Relaxed structures: Pnnm InS(100) on P-43m Cu3VSe4(110)

2 cells of InS(100) on 2 of Cu3VSe4(110), with [001] along [1-10]; the film is strained by +3.7% and −0.8% in the plane and −3.4% along its normal. The learned potential PET-MAD placed the film on the substrate, for up to three pairs of terminations. DFT then relaxed up to 6 Å on each side of the interface, with the rest of the substrate held and the rest of the film rigid, and the same atoms of each slab alone.

The interface (36 Cu, 40 In, 40 S, 48 Se and 12 V atoms), relaxed in r2SCAN+rVV10:
176
Lattice="0 7.8438 0 -11.0929 0 0 0 0 61.44" pbc="T T F"
Se -6.983 0.018 6.88
Se -1.436 0.018 6.88
Cu -8.002 2.006 7.341
Cu -2.455 2.006 7.341
Se -9.63 5.954 8.738
Se -4.083 5.954 8.738
Cu -5.551 0.001 8.788
Cu -0.004 0.001 8.788
V -8.333 7.822 8.815
V -2.786 7.822 8.815
Se -9.715 1.976 8.864
Se -4.169 1.976 8.864
Se -6.966 7.818 10.723
Se -1.419 7.818 10.723
Cu -8.299 1.952 10.783
Cu -2.753 1.952 10.783
Se -6.965 3.928 10.818
Se -1.419 3.928 10.818
Cu -8.361 5.874 10.752
Cu -2.814 5.874 10.752
Se -9.678 2.002 12.734
Se -4.131 2.002 12.734
V -8.32 3.922 12.734
Cu -5.546 3.922 12.734
V -2.773 3.922 12.734
Cu 0 3.922 12.734
Se -9.678 5.842 12.734
Se -4.131 5.842 12.734
Se -6.962 0 14.736
Se -1.415 0 14.736
Cu -8.32 1.961 14.695
Cu -2.773 1.961 14.695
Se -6.962 3.922 14.655
Se -1.415 3.922 14.655
Cu -8.32 5.883 14.695
Cu -2.773 5.883 14.695
V -8.32 0 16.656
Cu -5.546 0 16.656
V -2.773 0 16.656
Cu 0 0 16.656
Se -9.678 1.92 16.656
Se -4.131 1.92 16.656
Se -9.678 5.923 16.656
Se -4.131 5.923 16.656
Se -6.962 0 18.576
Se -1.415 0 18.576
Cu -8.32 1.961 18.617
Cu -2.773 1.961 18.617
Cu -8.32 5.883 18.617
Cu -2.773 5.883 18.617
Se -6.962 3.922 18.658
Se -1.415 3.922 18.658
Se -9.678 2.002 20.578
Se -4.131 2.002 20.578
V -8.32 3.922 20.578
Cu -5.546 3.922 20.578
V -2.773 3.922 20.578
Cu 0 3.922 20.578
Se -9.678 5.842 20.578
Se -4.131 5.842 20.578
Cu -8.32 1.961 22.539
Cu -2.773 1.961 22.539
Se -6.962 3.922 22.498
Se -1.415 3.922 22.498
Cu -8.32 5.883 22.539
Cu -2.773 5.883 22.539
Se -6.962 0 22.58
Se -1.415 0 22.58
V -8.32 0 24.5
Cu -5.546 0 24.5
V -2.773 0 24.5
Cu 0 0 24.5
Se -9.678 1.92 24.5
Se -4.131 1.92 24.5
Se -9.678 5.923 24.5
Se -4.131 5.923 24.5
Se -6.941 0.004 26.414
Cu -8.268 1.972 26.439
Se -6.876 3.93 26.429
Cu -8.243 5.869 26.357
Se -1.429 7.824 26.418
Cu -2.849 1.915 26.502
Se -1.438 3.839 26.535
Cu -2.765 5.84 26.524
Se -9.811 5.815 28.129
V -8.313 4.006 28.282
Cu -11.067 3.802 28.428
Cu -5.435 3.968 28.355
Se -9.485 2.047 28.486
Se -4.135 1.986 28.497
V -2.698 3.768 28.52
Se -3.878 5.824 28.68
Cu -8.456 6.181 29.942
Se -6.935 4.308 30.172
S -7.189 0.171 30.433
Se -1.309 3.501 30.406
Cu -2.378 5.577 30.489
In -7.92 2.236 31.539
S -9.657 5.697 31.889
In -0.947 6.586 32.336
In -7.576 6.736 32.547
S -5.463 2.26 32.632
In -10.437 2.98 32.684
S -5.184 6.136 32.742
S -0.294 0.694 33.932
In -4.95 0.373 34.193
In -5.144 4.118 34.265
S -0.38 4.591 34.287
S -7.536 0.234 34.805
S -7.661 4.225 34.813
In -2.39 0.447 35.245
In -2.581 4.226 35.337
In -8.036 2.287 36.392
In -8.017 6.139 36.455
S -2.037 6.283 36.825
S -2.049 2.295 36.949
S -5.553 2.24 36.993
S -5.522 6.173 37.014
In -10.669 2.258 37.422
In -10.669 6.18 37.422
In -5.122 0.291 38.613
In -5.122 4.213 38.613
S -11.056 0.291 39.05
S -11.056 4.213 39.05
S -7.629 0.306 39.153
S -7.629 4.228 39.153
In -2.468 0.301 39.59
In -2.468 4.223 39.59
In -8.014 2.262 40.781
In -8.014 6.184 40.781
S -2.084 2.264 41.217
S -2.084 6.186 41.217
S -5.507 2.249 41.321
S -5.507 6.171 41.321
In -10.669 2.258 41.76
In -10.669 6.18 41.76
In -5.122 0.291 42.951
In -5.122 4.213 42.951
S -11.056 0.291 43.387
S -11.056 4.213 43.387
S -7.629 0.306 43.491
S -7.629 4.228 43.491
In -2.468 0.301 43.927
In -2.468 4.223 43.927
In -8.014 2.262 45.119
In -8.014 6.184 45.119
S -2.084 2.264 45.554
S -2.084 6.186 45.554
S -5.507 2.249 45.658
S -5.507 6.171 45.658
In -10.669 2.258 46.097
In -10.669 6.18 46.097
In -5.122 0.291 47.288
In -5.122 4.213 47.288
S -11.056 0.291 47.725
S -11.056 4.213 47.725
S -7.629 0.306 47.828
S -7.629 4.228 47.828
In -2.447 0.294 48.194
In -2.447 4.216 48.194
In -8.15 2.268 49.408
In -8.15 6.19 49.408
S -2.144 2.256 49.819
S -2.144 6.177 49.819
S -5.786 2.271 50.378
S -5.786 6.193 50.378
In -10.754 2.261 50.562
In -10.754 6.183 50.562
In -4.45 0.311 51.416
In -4.45 4.233 51.416
S -10.951 0.3 52.14
S -10.951 4.222 52.14
In -2.161 0.302 53.217
In -2.161 4.224 53.217
S -2.537 2.262 54.555
S -2.537 6.184 54.555

The strained slab of Pnnm InS(100) alone (40 In and 40 S atoms), relaxed in r2SCAN+rVV10:
80
Lattice="0 7.8438 0 -11.0929 0 0 0 0 38.4" pbc="T T F"
S -7.958 0.284 6.948
S -7.958 4.206 6.948
In -7.682 2.245 8.304
In -7.682 6.167 8.304
S -5.372 2.245 9.414
S -5.372 6.167 9.414
In -9.94 2.246 10.126
In -9.94 6.168 10.126
In -5.154 0.284 10.961
In -5.154 4.206 10.961
S -0.196 0.285 11.124
S -0.196 4.207 11.124
S -7.614 0.283 11.757
S -7.613 4.205 11.757
In -2.547 0.284 12.121
In -2.547 4.206 12.121
In -7.95 2.243 13.365
In -7.95 6.165 13.365
S -2.016 2.244 13.706
S -2.016 6.166 13.706
S -5.46 2.243 13.891
S -5.46 6.165 13.891
In -10.63 2.245 14.294
In -10.63 6.167 14.294
In -5.084 0.279 15.485
In -5.084 4.201 15.485
S -11.017 0.279 15.922
S -11.017 4.2 15.922
S -7.59 0.294 16.025
S -7.59 4.216 16.025
In -2.429 0.289 16.462
In -2.429 4.211 16.462
In -7.976 2.249 17.653
In -7.976 6.171 17.653
S -2.046 2.252 18.088
S -2.046 6.174 18.088
S -5.469 2.237 18.193
S -5.469 6.159 18.193
In -10.63 2.245 18.632
In -10.63 6.167 18.632
In -5.084 0.279 19.823
In -5.084 4.201 19.823
S -11.017 0.279 20.259
S -11.017 4.2 20.259
S -7.59 0.294 20.363
S -7.59 4.216 20.363
In -2.429 0.289 20.799
In -2.429 4.211 20.799
In -7.976 2.249 21.991
In -7.976 6.171 21.991
S -2.046 2.252 22.426
S -2.046 6.174 22.426
S -5.469 2.237 22.53
S -5.469 6.159 22.53
In -10.63 2.245 22.969
In -10.63 6.167 22.969
In -5.084 0.279 24.16
In -5.084 4.201 24.16
S -11.017 0.279 24.596
S -11.017 4.2 24.596
S -7.59 0.294 24.7
S -7.59 4.216 24.7
In -2.409 0.282 25.066
In -2.409 4.204 25.066
In -8.112 2.256 26.279
In -8.112 6.178 26.279
S -2.106 2.243 26.691
S -2.106 6.165 26.691
S -5.747 2.258 27.25
S -5.747 6.18 27.25
In -10.715 2.249 27.434
In -10.715 6.171 27.434
In -4.411 0.299 28.288
In -4.411 4.221 28.288
S -10.913 0.288 29.012
S -10.913 4.21 29.012
In -2.122 0.29 30.089
In -2.122 4.212 30.089
S -2.499 2.25 31.427
S -2.499 6.172 31.427
